Relaxed structures from a DFT study of CH4 adsorbed on Al/Ir-terminated IrAl(110)

They can include metastable forms and reference structures, such as a clean host or a free molecule. Learned potentials proposed many of the starting structures, and made any amorphous part.

A slab (Al32CH4Ir32), relaxed in rev-vdW-DF2 with the first 32 atoms held:
69
Lattice="10.4141 0 0 -3.4714 9.8185 0 0 0 25" pbc="T T F"
Ir 0.868 1.227 6
Al 3.471 1.227 6
Ir 6.075 1.227 6
Al 8.678 1.227 6
Al 0 3.682 6
Ir 2.603 3.682 6
Al 5.207 3.682 6
Ir 7.81 3.682 6
Ir -0.868 6.136 6
Al 1.736 6.136 6
Ir 4.339 6.136 6
Al 6.943 6.136 6
Al -1.736 8.591 6
Ir 0.868 8.591 6
Al 3.471 8.591 6
Ir 6.075 8.591 6
Al 0 0 8.126
Ir 2.603 0 8.126
Al 5.207 0 8.126
Ir 7.81 0 8.126
Ir -0.868 2.455 8.126
Al 1.736 2.455 8.126
Ir 4.339 2.455 8.126
Al 6.943 2.455 8.126
Al -1.736 4.909 8.126
Ir 0.868 4.909 8.126
Al 3.471 4.909 8.126
Ir 6.075 4.909 8.126
Ir -2.603 7.364 8.126
Al 0 7.364 8.126
Ir 2.603 7.364 8.126
Al 5.207 7.364 8.126
Ir 0.868 1.227 10.197
Ir 6.075 1.227 10.197
Ir 2.603 3.682 10.197
Ir 7.81 3.682 10.197
Ir -0.868 6.137 10.198
Ir 4.339 6.136 10.198
Ir 0.868 8.591 10.197
Ir 6.075 8.591 10.198
Al 3.471 1.227 10.277
Al 8.678 1.227 10.277
Al 0 3.682 10.277
Al 5.207 3.682 10.276
Al 1.736 6.137 10.277
Al 6.942 6.137 10.277
Al -1.736 8.591 10.276
Al 3.471 8.591 10.277
Ir 2.602 -0.001 12.278
Ir 7.81 0 12.279
Ir -0.868 2.454 12.278
Ir 4.339 2.456 12.278
Ir 0.868 4.909 12.278
Ir 6.074 4.909 12.279
Ir -2.603 7.364 12.279
Ir 2.603 7.364 12.279
Al 5.206 0.001 12.523
Al 10.413 0 12.524
Al 1.736 2.454 12.52
Al 6.943 2.455 12.524
Al -1.736 4.909 12.523
Al 3.471 4.91 12.525
Al 0 7.364 12.524
Al 5.207 7.364 12.524
H 1.258 3.027 15.732
H 1.819 1.327 15.844
H 3.008 2.664 15.885
C 1.998 2.355 16.185
H 1.908 2.4 17.277

A slab (Al32CH4Ir32), relaxed in rev-vdW-DF2 with the first 32 atoms held:
69
Lattice="10.4141 0 0 -3.4714 9.8185 0 0 0 25" pbc="T T F"
Ir 0.868 1.227 6
Al 3.471 1.227 6
Ir 6.075 1.227 6
Al 8.678 1.227 6
Al 0 3.682 6
Ir 2.603 3.682 6
Al 5.207 3.682 6
Ir 7.81 3.682 6
Ir -0.868 6.136 6
Al 1.736 6.136 6
Ir 4.339 6.136 6
Al 6.943 6.136 6
Al -1.736 8.591 6
Ir 0.868 8.591 6
Al 3.471 8.591 6
Ir 6.075 8.591 6
Al 0 0 8.126
Ir 2.603 0 8.126
Al 5.207 0 8.126
Ir 7.81 0 8.126
Ir -0.868 2.455 8.126
Al 1.736 2.455 8.126
Ir 4.339 2.455 8.126
Al 6.943 2.455 8.126
Al -1.736 4.909 8.126
Ir 0.868 4.909 8.126
Al 3.471 4.909 8.126
Ir 6.075 4.909 8.126
Ir -2.603 7.364 8.126
Al 0 7.364 8.126
Ir 2.603 7.364 8.126
Al 5.207 7.364 8.126
Ir 0.868 1.227 10.198
Ir 6.075 1.227 10.198
Ir 2.603 3.682 10.197
Ir 7.811 3.682 10.198
Ir -0.868 6.137 10.197
Ir 4.339 6.137 10.197
Ir 0.868 8.591 10.197
Ir 6.075 8.591 10.198
Al 3.471 1.227 10.277
Al 8.678 1.227 10.277
Al 0 3.681 10.276
Al 5.207 3.682 10.277
Al 1.735 6.137 10.277
Al 6.943 6.137 10.277
Al -1.736 8.591 10.277
Al 3.472 8.592 10.276
Ir 2.604 0 12.279
Ir 7.81 -0.001 12.279
Ir -0.867 2.455 12.279
Ir 4.339 2.455 12.279
Ir 0.867 4.907 12.278
Ir 6.074 4.91 12.279
Ir -2.603 7.364 12.279
Ir 2.605 7.365 12.278
Al 0 0 12.524
Al 5.207 0.001 12.524
Al 1.736 2.454 12.525
Al 6.943 2.455 12.523
Al -1.736 4.909 12.524
Al 3.471 4.909 12.519
Al 0.001 7.363 12.522
Al 5.209 7.364 12.524
H 3.965 4.798 15.759
H 2.18 4.973 15.817
H 3.221 6.427 15.84
C 3.134 5.385 16.172
H 3.169 5.341 17.267

A slab (Al32CH4Ir32), relaxed in rev-vdW-DF2 with the first 32 atoms held:
69
Lattice="10.4141 0 0 -3.4714 9.8185 0 0 0 25" pbc="T T F"
Ir 0.868 1.227 6
Al 3.471 1.227 6
Ir 6.075 1.227 6
Al 8.678 1.227 6
Al 0 3.682 6
Ir 2.603 3.682 6
Al 5.207 3.682 6
Ir 7.81 3.682 6
Ir -0.868 6.136 6
Al 1.736 6.136 6
Ir 4.339 6.136 6
Al 6.943 6.136 6
Al -1.736 8.591 6
Ir 0.868 8.591 6
Al 3.471 8.591 6
Ir 6.075 8.591 6
Al 0 0 8.126
Ir 2.603 0 8.126
Al 5.207 0 8.126
Ir 7.81 0 8.126
Ir -0.868 2.455 8.126
Al 1.736 2.455 8.126
Ir 4.339 2.455 8.126
Al 6.943 2.455 8.126
Al -1.736 4.909 8.126
Ir 0.868 4.909 8.126
Al 3.471 4.909 8.126
Ir 6.075 4.909 8.126
Ir -2.603 7.364 8.126
Al 0 7.364 8.126
Ir 2.603 7.364 8.126
Al 5.207 7.364 8.126
Ir 0.868 1.227 10.197
Ir 6.075 1.227 10.198
Ir 2.604 3.682 10.198
Ir 7.81 3.682 10.197
Ir -0.868 6.136 10.198
Ir 4.339 6.136 10.198
Ir 0.868 8.591 10.198
Ir 6.075 8.591 10.197
Al 3.472 1.227 10.277
Al 8.678 1.227 10.277
Al 0 3.683 10.276
Al 5.207 3.682 10.277
Al 1.736 6.136 10.277
Al 6.943 6.136 10.277
Al -1.735 8.591 10.277
Al 3.471 8.591 10.276
Ir 2.603 0.001 12.279
Ir -0.866 2.456 12.277
Ir 4.34 2.454 12.279
Ir 0.868 4.909 12.279
Ir 6.075 4.909 12.279
Ir -2.604 7.364 12.279
Ir 2.604 7.364 12.279
Ir 4.339 9.817 12.278
Al -0.001 -0.001 12.519
Al 5.207 0 12.524
Al 1.737 2.455 12.523
Al 6.943 2.454 12.523
Al -1.736 4.91 12.524
Al 3.471 4.909 12.524
Al 0 7.364 12.523
Al 5.207 7.363 12.526
H 0.916 0.182 15.737
H 9.541 0.102 15.841
H -0.048 1.689 15.846
C 0.021 0.644 16.174
H 0.088 0.603 17.268

A slab (Al32CH4Ir32), relaxed in rev-vdW-DF2 with the first 32 atoms held:
69
Lattice="10.4141 0 0 -3.4714 9.8185 0 0 0 25" pbc="T T F"
Ir 0.868 1.227 6
Al 3.471 1.227 6
Ir 6.075 1.227 6
Al 8.678 1.227 6
Al 0 3.682 6
Ir 2.603 3.682 6
Al 5.207 3.682 6
Ir 7.81 3.682 6
Ir -0.868 6.136 6
Al 1.736 6.136 6
Ir 4.339 6.136 6
Al 6.943 6.136 6
Al -1.736 8.591 6
Ir 0.868 8.591 6
Al 3.471 8.591 6
Ir 6.075 8.591 6
Al 0 0 8.126
Ir 2.603 0 8.126
Al 5.207 0 8.126
Ir 7.81 0 8.126
Ir -0.868 2.455 8.126
Al 1.736 2.455 8.126
Ir 4.339 2.455 8.126
Al 6.943 2.455 8.126
Al -1.736 4.909 8.126
Ir 0.868 4.909 8.126
Al 3.471 4.909 8.126
Ir 6.075 4.909 8.126
Ir -2.603 7.364 8.126
Al 0 7.364 8.126
Ir 2.603 7.364 8.126
Al 5.207 7.364 8.126
Ir 0.868 1.227 10.198
Ir 6.075 1.227 10.198
Ir 2.604 3.682 10.198
Ir 7.81 3.682 10.197
Ir -0.868 6.136 10.197
Ir 4.339 6.136 10.198
Ir 0.868 8.591 10.197
Ir 6.075 8.591 10.197
Al 3.471 1.228 10.277
Al 8.678 1.227 10.277
Al 0 3.682 10.277
Al 5.207 3.682 10.277
Al 1.736 6.136 10.277
Al 6.942 6.136 10.276
Al -1.736 8.592 10.276
Al 3.471 8.591 10.277
Ir 2.604 0 12.279
Ir 7.811 0 12.279
Ir -0.868 2.454 12.279
Ir 4.339 2.454 12.279
Ir 0.867 4.91 12.279
Ir 6.075 4.909 12.279
Ir 2.603 7.364 12.279
Ir 7.81 7.362 12.277
Al 0.001 0 12.523
Al 5.207 0 12.526
Al 1.735 2.455 12.524
Al 6.942 2.455 12.525
Al 3.471 4.909 12.524
Al 8.678 4.907 12.521
Al 0.001 7.365 12.519
Al 5.206 7.363 12.523
H -0.165 6.225 15.754
H -1.926 6.553 15.814
H -0.765 7.912 15.862
C -0.942 6.875 16.177
H -0.913 6.814 17.271

A slab (Al32CH4Ir32), relaxed in rev-vdW-DF2 with the first 32 atoms held:
69
Lattice="10.4141 0 0 -3.4714 9.8185 0 0 0 25" pbc="T T F"
Ir 0.868 1.227 6
Al 3.471 1.227 6
Ir 6.075 1.227 6
Al 8.678 1.227 6
Al 0 3.682 6
Ir 2.603 3.682 6
Al 5.207 3.682 6
Ir 7.81 3.682 6
Ir -0.868 6.136 6
Al 1.736 6.136 6
Ir 4.339 6.136 6
Al 6.943 6.136 6
Al -1.736 8.591 6
Ir 0.868 8.591 6
Al 3.471 8.591 6
Ir 6.075 8.591 6
Al 0 0 8.126
Ir 2.603 0 8.126
Al 5.207 0 8.126
Ir 7.81 0 8.126
Ir -0.868 2.455 8.126
Al 1.736 2.455 8.126
Ir 4.339 2.455 8.126
Al 6.943 2.455 8.126
Al -1.736 4.909 8.126
Ir 0.868 4.909 8.126
Al 3.471 4.909 8.126
Ir 6.075 4.909 8.126
Ir -2.603 7.364 8.126
Al 0 7.364 8.126
Ir 2.603 7.364 8.126
Al 5.207 7.364 8.126
Ir 0.868 1.227 10.197
Ir 6.075 1.228 10.197
Ir 2.604 3.682 10.198
Ir 7.81 3.682 10.198
Ir -0.868 6.136 10.198
Ir 4.339 6.136 10.197
Ir 0.868 8.591 10.197
Ir 6.075 8.591 10.197
Al 3.471 1.228 10.277
Al 8.679 1.227 10.277
Al 0 3.682 10.277
Al 5.207 3.682 10.277
Al 1.736 6.136 10.277
Al 6.943 6.136 10.277
Al -1.736 8.591 10.276
Al 3.472 8.591 10.277
Ir 7.811 0.001 12.279
Ir -0.868 2.454 12.279
Ir 4.34 2.455 12.279
Ir 0.868 4.909 12.279
Ir 6.074 4.909 12.279
Ir -2.604 7.364 12.279
Ir 2.603 7.364 12.278
Ir -0.868 9.817 12.278
Al 0 0 12.524
Al 5.208 0.001 12.52
Al 1.736 2.454 12.523
Al 6.943 2.455 12.525
Al -1.736 4.909 12.525
Al 3.471 4.909 12.524
Al -0.001 7.362 12.522
Al 5.207 7.364 12.523
H 1.778 8.46 15.78
H 0.259 9.414 15.781
H 5.311 0.428 15.906
C 1.276 9.347 16.187
H 1.231 9.274 17.28
